Relaxed point defects in SnBiCuO2S (P4/nmm)

Each is one defect in a periodic cell, named by the atoms that it adds and removes. Nearby atoms may have rearranged, and its site needn't be the most stable one. Unless it was free, the lattice is the bulk crystal's, which may come from another functional.

Cu in place of one Bi atom (Bi15Cu17O32S16Sn16, charge -2), loosely relaxed in r2SCAN+rVV10:
96
Lattice="7.6523 7.6523 0 -7.6523 7.6523 0 0 0 13.3415" pbc="T T T"
Sn -0.932 2.849 1.227
Sn -4.797 6.719 1.23
Sn -4.797 10.497 1.231
Sn -0.931 14.363 1.222
Sn -0.952 6.699 1.275
Sn 2.874 6.699 1.272
Sn -0.952 10.514 1.276
Sn 2.872 10.517 1.272
O 0.958 2.916 2.297
O -4.745 8.607 2.321
O 6.663 8.605 2.303
O 0.959 14.296 2.294
O -2.863 2.879 2.371
O -4.76 4.784 2.374
O -0.965 4.783 2.375
O 2.891 4.781 2.372
O -2.87 6.687 2.373
O 0.961 6.689 2.384
O 4.793 6.685 2.368
O -0.956 8.606 2.391
O 2.882 8.608 2.391
O -2.871 10.53 2.375
O 0.961 10.527 2.384
O -0.967 12.433 2.375
Cu -6.695 8.605 3.06
Bi 0.962 4.676 3.645
Bi 4.898 8.607 3.648
Bi 0.96 12.54 3.644
Bi -2.863 4.783 3.67
Bi -2.973 8.609 3.655
Bi 0.96 8.607 3.672
Bi -2.866 12.436 3.668
S -0.962 2.879 5.239
S 2.877 2.88 5.244
S -4.777 6.682 5.246
S -0.957 14.336 5.238
S -0.957 6.69 5.281
S 2.879 6.69 5.277
S -0.956 10.526 5.279
S 2.878 10.526 5.278
Cu -0.926 0.954 6.614
Cu 0.957 2.811 6.581
Cu -2.85 2.878 6.639
Cu -2.88 6.681 6.64
Cu 0.966 6.67 6.636
Cu 4.805 6.682 6.637
Cu -6.694 6.75 6.592
Cu -4.825 8.607 6.619
Cu -2.879 10.534 6.638
Cu 0.965 10.543 6.635
Cu -4.779 4.801 6.699
Cu -0.965 4.759 6.697
Cu 2.873 4.761 6.696
Cu -0.975 8.607 6.693
Cu 2.888 8.606 6.687
Cu -0.966 12.457 6.696
S 0.954 0.956 8.12
S -2.869 4.781 8.149
S 0.958 4.762 8.118
S -2.9 8.608 8.107
S 0.961 8.607 8.105
S 4.815 8.606 8.108
S -2.869 12.434 8.148
S 0.957 12.452 8.118
Bi -0.96 2.865 9.684
Bi 2.864 2.865 9.682
Bi -4.788 6.693 9.684
Bi -0.962 6.69 9.681
Bi 2.868 6.69 9.685
Bi 6.691 6.694 9.683
Bi -0.962 10.521 9.682
Bi 2.868 10.521 9.683
O 0.951 2.865 10.987
O -0.96 4.782 10.986
O 2.864 4.78 10.986
O -2.872 6.693 10.98
O 0.951 6.695 10.976
O 4.776 6.694 10.983
O -4.788 8.606 10.991
O -0.956 8.606 10.98
O 2.865 8.606 10.981
O 6.692 8.605 10.993
O -2.872 10.517 10.98
O 0.952 10.516 10.978
O 4.774 10.519 10.982
O -0.959 12.43 10.986
O 2.864 12.43 10.986
O 0.95 14.347 10.987
Sn 0.951 0.953 12.124
Sn -2.875 4.78 12.125
Sn 0.95 4.782 12.124
Sn 4.777 4.778 12.124
Sn -2.871 8.605 12.122
Sn 0.952 8.605 12.115
Sn 4.773 8.606 12.127
Sn 0.951 12.428 12.125

Cu in place of one Bi atom (Bi15Cu17O32S16Sn16, charge -1, atomic moments summing to 1 μB), loosely relaxed in r2SCAN+rVV10:
96
Lattice="7.6523 7.6523 0 -7.6523 7.6523 0 0 0 13.3415" pbc="T T T"
Sn -0.993 2.913 1.212
Sn -4.737 6.657 1.214
Sn -4.738 10.558 1.214
Sn -0.992 14.305 1.213
Sn -0.934 6.715 1.284
Sn 2.859 6.714 1.276
Sn -0.934 10.498 1.286
Sn 2.858 10.498 1.278
O -0.944 0.956 2.294
O 0.958 2.863 2.294
O -6.694 6.701 2.295
O -4.794 8.608 2.308
O -2.867 2.867 2.377
O -4.774 4.78 2.379
O -0.951 4.784 2.383
O 2.877 4.782 2.38
O -2.866 6.698 2.379
O 0.963 6.687 2.415
O 4.787 6.696 2.378
O -0.955 8.606 2.423
O 2.882 8.606 2.421
O -2.868 10.517 2.379
O 0.963 10.526 2.415
O -0.95 12.432 2.382
Cu 0.955 0.956 2.685
Bi 0.961 4.68 3.672
Bi -2.865 4.781 3.685
Bi -2.97 8.608 3.676
Bi 0.96 8.607 3.703
Bi 4.893 8.608 3.674
Bi -2.865 12.432 3.685
Bi 0.962 12.533 3.671
S -0.958 2.868 5.245
S -4.776 6.691 5.245
S -4.776 10.524 5.244
S -0.957 14.346 5.244
S -0.958 6.685 5.262
S 2.879 6.684 5.259
S -0.957 10.53 5.261
S 2.878 10.531 5.26
Cu 0.961 2.82 6.596
Cu -2.852 2.878 6.632
Cu -6.691 6.739 6.598
Cu -2.875 6.68 6.631
Cu 0.964 6.674 6.634
Cu 4.8 6.682 6.631
Cu -2.875 10.533 6.629
Cu 0.964 10.539 6.633
Cu -0.935 0.954 6.685
Cu -4.778 4.798 6.698
Cu -0.968 4.761 6.7
Cu 2.875 4.764 6.697
Cu -4.818 8.607 6.675
Cu -0.974 8.608 6.699
Cu 2.878 8.607 6.694
Cu -0.968 12.454 6.699
S -2.87 4.781 8.144
S 0.958 4.767 8.108
S -6.696 8.606 8.129
S -2.885 8.607 8.104
S 0.958 8.606 8.095
S 4.792 8.606 8.106
S -2.87 12.433 8.144
S 0.957 12.446 8.108
Bi -0.959 2.868 9.685
Bi 2.867 2.868 9.683
Bi -4.787 6.692 9.686
Bi -0.957 6.694 9.696
Bi 2.864 6.693 9.696
Bi -0.959 10.518 9.697
Bi 2.865 10.519 9.695
Bi -0.959 14.344 9.683
O 0.952 2.868 10.983
O -0.959 4.781 10.988
O 2.865 4.782 10.988
O -2.873 6.692 10.981
O 0.951 6.696 10.991
O 4.776 6.694 10.983
O -4.786 8.607 10.984
O -0.957 8.606 10.994
O 2.865 8.607 10.994
O 6.692 8.606 10.989
O -2.874 10.52 10.982
O 0.952 10.516 10.989
O 4.775 10.518 10.984
O -0.96 12.432 10.988
O 2.865 12.429 10.988
O 0.95 14.345 10.985
Sn 0.953 0.955 12.097
Sn -2.875 4.78 12.118
Sn 0.951 4.781 12.117
Sn 4.777 4.78 12.119
Sn -2.875 8.606 12.109
Sn 0.951 8.606 12.131
Sn 4.777 8.605 12.119
Sn 0.951 12.43 12.116

Cu in place of one Sn atom (Bi16Cu17O32S16Sn15, charge -1), loosely relaxed in r2SCAN+rVV10:
96
Lattice="7.6523 7.6523 0 -7.6523 7.6523 0 0 0 13.3415" pbc="T T T"
Sn -0.937 2.853 1.218
Sn -4.796 6.713 1.215
Sn -0.951 6.695 1.211
Sn 2.871 6.699 1.216
Sn 6.714 6.713 1.217
Sn -4.796 10.505 1.215
Sn -0.95 10.522 1.212
Sn 2.87 10.52 1.213
O -2.861 2.867 2.339
O -4.781 4.791 2.343
O -0.95 4.774 2.344
O 2.871 4.775 2.343
O -2.874 6.698 2.338
O 4.791 6.699 2.341
O -2.874 10.52 2.338
O -0.951 12.445 2.343
O -0.948 0.957 2.378
O 0.96 2.863 2.371
O -6.693 6.702 2.37
O 0.957 6.697 2.352
O -4.785 8.609 2.375
O -0.95 8.609 2.354
O 2.871 8.61 2.358
O 0.959 10.522 2.352
Bi -2.868 4.783 3.632
Bi 4.783 4.783 3.632
Bi -2.863 8.609 3.647
Bi 0.959 12.433 3.649
Bi 0.96 4.786 3.65
Bi -6.693 8.609 3.678
Bi 0.957 8.609 3.651
Bi 4.78 8.61 3.652
S -0.959 2.871 5.231
S 2.871 2.871 5.23
S -4.781 6.695 5.229
S -0.956 6.697 5.219
S 2.868 6.696 5.221
S 6.694 6.695 5.231
S -0.956 10.521 5.218
S 2.868 10.523 5.22
Cu -2.87 2.877 6.64
Cu 0.961 2.877 6.639
Cu -2.863 6.689 6.641
Cu 0.959 6.702 6.644
Cu 4.782 6.688 6.64
Cu -2.863 10.528 6.64
Cu 0.959 10.516 6.643
Cu 0.962 14.341 6.639
Cu -4.782 4.784 6.704
Cu -0.968 4.784 6.705
Cu 2.87 4.782 6.704
Cu -4.782 8.609 6.7
Cu -0.951 8.61 6.706
Cu 2.853 8.61 6.704
Cu 6.684 8.609 6.7
Cu -0.968 12.434 6.705
S 0.955 0.956 8.091
S -2.874 4.783 8.095
S 0.953 4.8 8.077
S 4.778 4.78 8.094
S -2.855 8.608 8.077
S 0.955 8.608 8.103
S 4.762 8.609 8.075
S 0.954 12.417 8.076
Bi -0.935 2.842 9.747
Bi -0.973 6.687 9.707
Bi 2.876 6.685 9.708
Bi 6.718 6.724 9.745
Bi -0.974 10.531 9.708
Bi 2.876 10.533 9.707
Bi 2.84 2.84 9.751
Bi -4.816 6.725 9.751
O -2.884 2.883 11.009
O 0.949 2.927 10.985
O -4.773 4.778 11.014
O -0.977 4.79 11.012
O 2.881 4.787 11.014
O -2.869 6.684 11.01
O 0.949 6.689 10.985
O 4.77 6.683 11.008
O -4.739 8.608 11.006
O -0.966 8.608 10.992
O 2.868 8.609 10.988
O 6.637 8.608 10.996
O -2.869 10.533 11.014
O 0.95 10.529 10.984
O -0.976 12.429 11.012
O 0.948 14.29 10.986
Cu 0.948 0.956 11.703
Sn -2.875 4.783 12.139
Sn 0.95 4.757 12.129
Sn 4.779 4.784 12.139
Sn -2.898 8.607 12.136
Sn 0.95 8.609 12.109
Sn 4.797 8.608 12.13
Sn 0.949 12.46 12.131

Bi in place of one O atom (Bi17Cu16O31S16Sn16, charge +1), loosely relaxed in r2SCAN+rVV10:
96
Lattice="7.6523 7.6523 0 -7.6523 7.6523 0 0 0 13.3415" pbc="T T T"
Sn 2.662 3.505 0.957
Sn -4.991 6.059 0.957
Sn -0.938 2.893 1.2
Sn -0.936 14.325 1.2
Sn -1.02 6.749 1.281
Sn 2.83 6.861 1.263
Sn 2.828 10.353 1.262
Sn -1.019 10.466 1.282
Bi -3.882 8.609 1.844
O -3.057 6.379 2.118
O -3.052 10.836 2.119
O -0.853 0.957 2.279
O -2.818 2.837 2.326
O 0.975 3.009 2.296
O 4.836 6.726 2.326
O 0.979 14.211 2.299
O -0.958 4.828 2.379
O 2.776 5.026 2.391
O 0.888 6.783 2.384
O 0.887 10.428 2.385
O 2.772 12.187 2.389
O -0.954 12.39 2.378
O 2.88 8.607 2.496
O -1.071 8.605 2.565
Bi -6.507 8.61 3.497
Bi -2.908 4.726 3.604
Bi 4.747 4.838 3.604
Bi 0.873 4.842 3.692
Bi 0.891 8.606 3.715
Bi 4.933 8.609 3.671
Bi 0.874 12.374 3.692
Bi -2.733 8.607 4.519
S -0.934 2.849 5.231
S -0.933 14.367 5.231
S 2.863 2.905 5.266
S -0.92 6.567 5.347
S -4.788 6.66 5.267
S 2.899 6.703 5.262
S 2.9 10.512 5.262
S -0.917 10.647 5.346
Cu 0.951 2.852 6.644
Cu -6.699 6.711 6.643
Cu 4.81 6.726 6.635
Cu 4.81 10.487 6.636
Cu -0.938 0.953 6.695
Cu 2.869 4.822 6.705
Cu 1.016 6.703 6.702
Cu -4.863 8.612 6.701
Cu 2.93 8.606 6.671
Cu 1.017 10.508 6.703
Cu 2.867 12.394 6.705
Cu -0.99 4.679 6.769
Cu -2.907 6.593 6.783
Cu -0.874 8.61 6.817
Cu -2.905 10.623 6.778
Cu -0.989 12.537 6.767
S 0.946 0.955 8.133
S 0.96 4.76 8.103
S -2.877 8.608 8.056
S 1.022 8.606 8.115
S 4.818 8.607 8.135
S 0.959 12.454 8.102
S -2.885 4.723 8.157
S 4.768 4.839 8.156
Bi -0.962 6.673 9.634
Bi -0.962 10.541 9.634
Bi -0.955 2.84 9.691
Bi 2.833 2.886 9.69
Bi -4.819 6.675 9.689
Bi 2.884 6.71 9.693
Bi 6.698 6.721 9.691
Bi 2.884 10.502 9.69
O -2.875 6.67 10.923
O -0.954 8.607 10.878
O -2.875 10.545 10.923
O 0.938 10.515 10.95
O -0.941 0.954 10.997
O 0.954 2.892 11.005
O -0.963 4.786 10.961
O 2.849 4.804 10.974
O 0.937 6.699 10.951
O 4.788 6.698 10.986
O -4.804 8.608 10.957
O 2.867 8.607 11.007
O 4.787 10.515 10.985
O -0.962 12.429 10.962
O 2.849 12.408 10.972
O 0.954 14.322 11.006
Sn -2.831 8.607 12.001
Sn -2.867 4.776 12.077
Sn 0.913 4.829 12.057
Sn -6.686 8.607 12.132
Sn 0.916 8.607 12.09
Sn 4.784 8.606 12.13
Sn -2.866 12.437 12.077
Sn 0.916 12.384 12.057

Bi in place of one O atom (Bi17Cu16O31S16Sn16, charge +3), loosely relaxed in r2SCAN+rVV10:
96
Lattice="7.6523 7.6523 0 -7.6523 7.6523 0 0 0 13.3415" pbc="T T T"
Bi -4.987 8.618 0.77
Sn 2.89 3.7 1.148
Sn -4.749 5.862 1.148
Sn -0.865 2.898 1.277
Sn -1.042 6.691 1.268
Sn 2.889 6.906 1.304
Sn 2.888 10.311 1.309
Sn -1.039 10.521 1.265
Sn -0.868 14.318 1.276
O 1.099 3.122 2.33
O -3.05 6.568 2.338
O -3.051 10.636 2.347
O 1.097 14.109 2.346
O -0.753 0.958 2.371
O -2.745 2.787 2.372
O -0.979 4.81 2.415
O 0.87 6.782 2.353
O 4.913 6.783 2.373
O -1.123 8.606 2.395
O 0.864 10.428 2.355
O -0.977 12.403 2.41
O 2.896 8.607 2.547
O 2.898 5.147 2.562
O 2.886 12.072 2.563
Bi -6.494 8.585 3.602
Bi 0.9 4.882 3.744
Bi -2.927 8.639 3.719
Bi 0.86 8.602 3.716
Bi 4.963 8.615 3.72
Bi 0.898 12.325 3.747
Bi -2.812 4.701 3.766
Bi 4.845 4.882 3.767
S -1.03 6.739 5.25
S -0.916 2.889 5.264
S 2.855 2.885 5.254
S -4.805 6.677 5.255
S 2.865 6.737 5.312
S -1.04 10.467 5.253
S 2.857 10.474 5.314
S -0.911 14.323 5.266
Cu -0.938 0.954 6.707
Cu 0.991 2.85 6.68
Cu -2.84 2.86 6.65
Cu -0.974 4.798 6.704
Cu 2.851 4.824 6.7
Cu -6.656 6.702 6.701
Cu -2.913 6.716 6.652
Cu 0.923 6.704 6.658
Cu 4.815 6.705 6.653
Cu -4.798 8.609 6.703
Cu -2.92 10.509 6.671
Cu 0.922 10.499 6.667
Cu -0.976 12.416 6.707
Cu 2.853 12.39 6.7
Cu -0.981 8.608 6.782
Cu 2.868 8.605 6.763
S 0.943 0.955 8.137
S -2.881 4.787 8.109
S 0.936 4.785 8.105
S 4.772 4.779 8.114
S -2.896 8.605 8.14
S 0.94 8.6 8.133
S 4.815 8.608 8.131
S 0.932 12.418 8.105
Bi -0.998 2.9 9.639
Bi -0.911 6.679 9.642
Bi 6.655 6.662 9.639
Bi -0.912 10.537 9.645
Bi -4.749 6.687 9.651
Bi 2.874 6.694 9.71
Bi -4.751 10.53 9.651
Bi 2.875 10.518 9.709
O -4.789 8.607 10.932
O -0.905 8.607 10.91
O -2.875 2.888 11.013
O 0.941 2.871 10.979
O -4.78 4.788 10.99
O -0.958 4.785 11
O 2.871 4.773 10.991
O -2.858 6.69 10.973
O 0.963 6.671 11.005
O 4.778 6.675 11.011
O 2.871 8.606 11.007
O 6.682 8.606 10.962
O -2.858 10.525 10.974
O 0.965 10.541 11.003
O -0.957 12.43 11.002
O 0.94 14.342 10.98
Sn 0.891 0.954 11.871
Sn -2.733 8.608 12.005
Sn -2.858 4.789 12.078
Sn 0.946 4.788 12.091
Sn 0.961 8.607 12.126
Sn 4.767 8.607 12.142
Sn -2.858 12.427 12.08
Sn 0.948 12.425 12.091

Bi in place of one O atom (Bi17Cu16O31S16Sn16, charge +5), loosely relaxed in r2SCAN+rVV10:
96
Lattice="7.6523 7.6523 0 -7.6523 7.6523 0 0 0 13.3415" pbc="T T T"
Bi -4.786 8.604 0.611
Sn 2.86 3.661 1.195
Sn -4.777 5.897 1.192
Sn -0.857 2.862 1.282
Sn -1.057 6.697 1.28
Sn 2.868 6.887 1.278
Sn 2.873 10.325 1.279
Sn -1.044 10.524 1.274
Sn -0.866 14.352 1.278
O -2.769 2.79 2.348
O -3.043 6.54 2.348
O 0.853 6.77 2.35
O 0.849 10.438 2.35
O -0.783 0.954 2.425
O 1.134 3.006 2.357
O -0.952 4.779 2.387
O -6.525 6.564 2.374
O 4.886 6.781 2.352
O -1.132 8.612 2.42
O -3.042 10.651 2.381
O -0.958 12.437 2.386
O 2.868 8.607 2.507
O 2.875 5.136 2.569
O 2.863 12.076 2.572
Bi -2.812 4.706 3.736
Bi 0.896 4.868 3.738
Bi 4.834 4.902 3.741
Bi 0.866 8.597 3.702
Bi 4.855 8.621 3.706
Bi 0.9 12.325 3.737
Bi -6.718 8.561 3.815
Bi -2.853 8.693 3.818
S -1.015 6.736 5.241
S -0.892 2.816 5.251
S 2.881 2.9 5.292
S -4.786 6.66 5.282
S 2.875 6.758 5.3
S -1.041 10.459 5.251
S 2.856 10.455 5.3
S -0.891 14.399 5.256
Cu 0.934 6.726 6.648
Cu 4.806 10.486 6.65
Cu 0.98 2.862 6.679
Cu -0.953 4.783 6.704
Cu 2.862 4.846 6.685
Cu -6.66 6.695 6.695
Cu -2.885 6.704 6.655
Cu 4.797 6.742 6.677
Cu -4.785 8.61 6.715
Cu -2.894 10.527 6.721
Cu 0.941 10.478 6.671
Cu -0.956 12.444 6.706
Cu 2.872 12.375 6.68
Cu -0.954 0.958 6.805
Cu -0.964 8.61 6.804
Cu 2.858 8.608 6.783
S -2.849 4.744 8.089
S 0.939 4.815 8.099
S 4.806 4.83 8.097
S -6.693 8.605 8.138
S -2.871 8.595 8.142
S 0.93 12.384 8.092
S 0.937 8.597 8.16
S 4.797 8.615 8.163
Bi 2.877 2.974 9.544
Bi -4.769 6.586 9.541
Bi -1.001 2.898 9.664
Bi -0.902 6.664 9.662
Bi 2.875 6.739 9.733
Bi 6.654 6.664 9.668
Bi -0.904 10.547 9.667
Bi 2.877 10.473 9.731
O -4.776 8.605 10.704
O -0.903 0.955 11.019
O -2.858 2.858 11.021
O 0.993 2.882 10.956
O -0.954 4.78 11.015
O 2.873 4.811 10.979
O -6.66 6.676 10.958
O -2.9 6.672 10.961
O 0.946 6.704 11.02
O 4.795 6.704 11.019
O -1.008 8.603 11.02
O -2.899 10.538 10.966
O 0.945 10.505 11.016
O -0.953 12.433 11.014
O 2.871 12.399 10.977
O 2.871 8.607 11.058
Sn -6.642 8.606 11.756
Sn -2.919 8.604 11.762
Sn -2.878 4.762 12.092
Sn 0.968 4.797 12.09
Sn 4.777 4.798 12.094
Sn 0.968 12.412 12.09
Sn 0.946 8.606 12.175
Sn 4.795 8.606 12.176

Bi in place of one O atom (Bi17Cu16O31S16Sn16, charge -1), loosely relaxed in r2SCAN+rVV10:
96
Lattice="7.6523 7.6523 0 -7.6523 7.6523 0 0 0 13.3415" pbc="T T T"
Sn 2.817 3.727 1.047
Sn -4.791 5.851 1.067
Sn -0.866 2.905 1.249
Bi -4.728 8.614 1.217
Sn -1.051 6.658 1.26
Sn 2.886 6.845 1.328
Sn 2.866 10.369 1.327
Sn -1.048 10.545 1.265
Sn -0.857 14.323 1.252
O 1.051 3.141 2.339
O -2.972 6.416 2.347
O -0.804 0.966 2.372
O -2.769 2.798 2.364
O -0.952 4.784 2.422
O 0.878 6.754 2.367
O 4.893 6.778 2.364
O -1.079 8.584 2.389
O 0.855 10.443 2.372
O -2.921 10.75 2.412
O -0.949 12.445 2.401
O 1.054 14.104 2.374
O 2.875 8.609 2.53
O 2.897 5.109 2.659
O 2.863 12.089 2.662
Bi -6.542 8.593 3.569
Bi -2.986 8.642 3.586
Bi 0.833 8.598 3.711
Bi 4.933 8.613 3.707
Bi -2.818 4.711 3.756
Bi 0.91 4.859 3.758
Bi 4.852 4.855 3.761
Bi 0.9 12.358 3.762
S 2.873 2.874 5.233
S -4.785 6.689 5.231
S -0.909 2.855 5.302
S -0.993 6.698 5.293
S 2.873 6.761 5.337
S -0.984 10.512 5.308
S 2.869 10.45 5.341
S -0.909 14.365 5.31
Cu -0.912 0.962 6.723
Cu -2.835 2.852 6.674
Cu 1.021 2.858 6.668
Cu -0.972 4.783 6.714
Cu 2.857 4.822 6.675
Cu -6.629 6.702 6.672
Cu -2.92 6.704 6.659
Cu 0.926 6.717 6.67
Cu 4.818 6.712 6.676
Cu -4.788 8.609 6.688
Cu -0.994 8.598 6.713
Cu -2.917 10.515 6.662
Cu 0.93 10.492 6.689
Cu -0.97 12.435 6.717
Cu 2.852 12.396 6.669
Cu 2.875 8.604 6.785
S -2.896 4.792 8.102
S 0.965 4.772 8.101
S 4.76 4.772 8.107
S -6.662 8.607 8.137
S -2.899 8.607 8.123
S 0.929 8.601 8.143
S 4.818 8.607 8.141
S 0.966 12.442 8.108
Bi -0.959 2.869 9.615
Bi -0.964 6.693 9.604
Bi -0.962 10.523 9.609
Bi -0.957 14.345 9.619
Bi -4.792 6.704 9.73
Bi 2.867 6.681 9.676
Bi -4.791 10.512 9.729
Bi 2.866 10.532 9.675
O -0.964 4.784 10.882
O 0.941 6.709 10.927
O 4.79 6.705 10.936
O -0.937 8.606 10.889
O 6.664 8.608 10.891
O 0.942 10.502 10.927
O 4.788 10.51 10.933
O -0.961 12.431 10.886
O 0.939 2.885 10.977
O 2.863 4.805 11.004
O -2.866 6.683 10.968
O -4.798 8.609 11.006
O 2.868 8.607 10.972
O -2.865 10.531 10.973
O 2.862 12.408 11.002
O 0.939 14.332 10.985
Sn 0.837 0.957 12.077
Sn -2.822 4.747 12.072
Sn 0.888 4.824 12.069
Sn -2.768 8.605 12.054
Sn 0.941 8.606 12.075
Sn 4.784 8.608 12.076
Sn 0.895 12.39 12.079
Sn -2.82 12.467 12.076

Bi in place of one O atom (Bi17Cu16O31S16Sn16, charge +2, atomic moments summing to 0.8 μB), loosely relaxed in r2SCAN+rVV10:
96
Lattice="7.6523 7.6523 0 -7.6523 7.6523 0 0 0 13.3415" pbc="T T T"
Bi -5.004 8.603 0.817
Sn 2.891 3.731 1.118
Sn -4.754 5.834 1.118
Sn -0.87 2.898 1.273
Sn -1.046 6.698 1.26
Sn 2.89 6.878 1.326
Sn 2.889 10.339 1.326
Sn -1.045 10.517 1.259
Sn -0.871 14.319 1.272
O 1.084 3.122 2.344
O -3.046 6.577 2.347
O -0.767 0.957 2.386
O -2.749 2.794 2.383
O -0.985 4.818 2.4
O 0.868 6.777 2.36
O 4.906 6.773 2.383
O -1.113 8.607 2.413
O 0.865 10.434 2.36
O -3.048 10.632 2.351
O -0.985 12.398 2.397
O 1.083 14.099 2.351
O 2.896 8.608 2.542
O 2.889 5.136 2.631
O 2.884 12.081 2.631
Bi -6.507 8.599 3.596
Bi 0.895 4.875 3.745
Bi -2.927 8.62 3.705
Bi 0.867 8.605 3.717
Bi 4.959 8.611 3.724
Bi 0.894 12.337 3.746
Bi -2.815 4.712 3.767
Bi 4.839 4.859 3.766
S -0.918 2.887 5.271
S 2.853 2.883 5.254
S -4.8 6.68 5.254
S 2.865 6.743 5.327
S -1.032 6.752 5.259
S -1.036 10.459 5.26
S 2.861 10.469 5.328
S -0.915 14.326 5.272
Cu -0.929 0.954 6.705
Cu -2.836 2.855 6.654
Cu 0.994 2.851 6.681
Cu -0.976 4.8 6.703
Cu 2.853 4.819 6.701
Cu -6.654 6.707 6.688
Cu -2.915 6.715 6.658
Cu 0.922 6.712 6.66
Cu 4.818 6.706 6.655
Cu -4.794 8.609 6.703
Cu -2.918 10.504 6.666
Cu 0.923 10.498 6.666
Cu -0.976 12.415 6.704
Cu 2.855 12.396 6.7
Cu -0.979 8.608 6.792
Cu 2.875 8.606 6.773
S 0.955 0.954 8.134
S -2.881 4.787 8.108
S 0.935 4.788 8.096
S 4.771 4.775 8.11
S -2.902 8.606 8.142
S 0.942 8.604 8.139
S 4.823 8.606 8.132
S 0.935 12.422 8.096
Bi -0.984 2.89 9.624
Bi -0.922 6.685 9.633
Bi 6.669 6.671 9.624
Bi -0.922 10.531 9.634
Bi -4.746 6.677 9.673
Bi 2.872 6.693 9.701
Bi -4.746 10.537 9.673
Bi 2.873 10.52 9.7
O -0.951 4.781 10.939
O -4.783 8.607 10.941
O -0.914 8.608 10.913
O -0.951 12.434 10.94
O 0.946 2.866 10.977
O 2.873 4.786 11.001
O -2.855 6.691 10.975
O 0.956 6.69 10.979
O 4.786 6.698 10.975
O 2.868 8.607 10.995
O 6.696 8.606 10.965
O -2.856 10.524 10.976
O 0.957 10.524 10.977
O 4.786 10.516 10.976
O 2.874 12.427 11
O 0.945 14.347 10.977
Sn 0.901 0.954 11.883
Sn -2.739 8.607 12.022
Sn -2.829 4.763 12.082
Sn 0.927 4.804 12.089
Sn 0.959 8.608 12.115
Sn 4.769 8.607 12.127
Sn 0.929 12.41 12.09
Sn -2.829 12.453 12.083

Bi in place of one S atom (Bi17Cu16O32S15Sn16, charge -1), loosely relaxed in r2SCAN+rVV10:
96
Lattice="7.6523 7.6523 0 -7.6523 7.6523 0 0 0 13.3415" pbc="T T T"
Sn -0.941 2.864 1.224
Sn -4.782 6.702 1.224
Sn -0.953 6.693 1.2
Sn 2.881 6.696 1.192
Sn -4.783 10.515 1.223
Sn -0.952 10.525 1.195
Sn 2.88 10.522 1.189
Sn -0.942 14.353 1.219
O -0.945 4.788 2.329
O 2.871 4.792 2.326
O -2.86 6.701 2.325
O 0.962 6.707 2.328
O 4.784 6.704 2.32
O -0.944 8.61 2.333
O 2.869 8.61 2.336
O -2.859 10.516 2.322
O 0.963 10.512 2.328
O 4.782 10.514 2.32
O -0.944 12.43 2.327
O 2.871 12.425 2.327
O -0.942 0.955 2.363
O 0.964 2.865 2.363
O -6.691 6.7 2.361
O -4.782 8.609 2.366
Bi -2.866 4.783 3.628
Bi 0.961 4.807 3.606
Bi -6.69 8.608 3.645
Bi -2.839 8.609 3.608
Bi 0.957 8.608 3.623
Bi 4.768 8.609 3.611
Bi -2.866 12.435 3.626
Bi 0.962 12.411 3.608
S -1.022 2.927 5.171
S -4.722 6.641 5.173
S 6.63 6.636 5.172
S -0.95 6.699 5.209
S 2.862 6.702 5.207
S -0.947 10.519 5.208
S 2.861 10.516 5.208
S -4.715 10.582 5.167
Cu 0.966 3.032 6.391
Cu -4.589 8.616 6.448
Cu 0.959 14.169 6.404
Cu 6.5 8.606 6.453
Cu -2.838 6.685 6.645
Cu 0.96 6.716 6.632
Cu 4.756 6.685 6.643
Cu -2.835 10.53 6.646
Cu 0.961 10.499 6.634
Cu 4.759 10.529 6.642
Cu -0.958 4.794 6.711
Cu 2.859 4.803 6.709
Cu -0.942 8.608 6.701
Cu 2.846 8.609 6.701
Cu -0.965 12.417 6.712
Cu 2.864 12.415 6.709
S -2.875 4.782 8.091
S 0.954 4.83 8.101
S 4.776 4.782 8.093
Bi -6.695 8.606 8.087
S -2.836 8.608 8.102
S 0.955 8.607 8.118
S 4.746 8.608 8.1
S 0.954 12.384 8.101
Bi -0.94 2.855 9.712
Bi 2.853 2.857 9.715
Bi -4.8 6.704 9.715
Bi -0.942 14.357 9.711
Bi -0.963 6.691 9.757
Bi 2.872 6.694 9.757
Bi -0.962 10.523 9.755
Bi 2.874 10.522 9.757
O 0.951 2.887 11.046
O 0.951 6.711 11.02
O 4.758 6.7 11.049
O -4.769 8.607 11.045
O -0.953 8.608 11.03
O 2.86 8.609 11.03
O 6.678 8.607 11.045
O 0.952 10.506 11.018
O 0.95 14.325 11.046
O -0.954 4.808 11.059
O 2.86 4.81 11.059
O -2.853 6.698 11.052
O -2.853 10.516 11.052
O 4.756 10.516 11.052
O -0.954 12.407 11.058
O 2.859 12.404 11.061
Sn 0.954 0.953 12.146
Sn -2.874 4.78 12.159
Sn 0.95 4.785 12.154
Sn 4.778 4.783 12.157
Sn -2.876 8.607 12.155
Sn 0.952 8.609 12.159
Sn 4.782 8.608 12.157
Sn 0.95 12.429 12.158
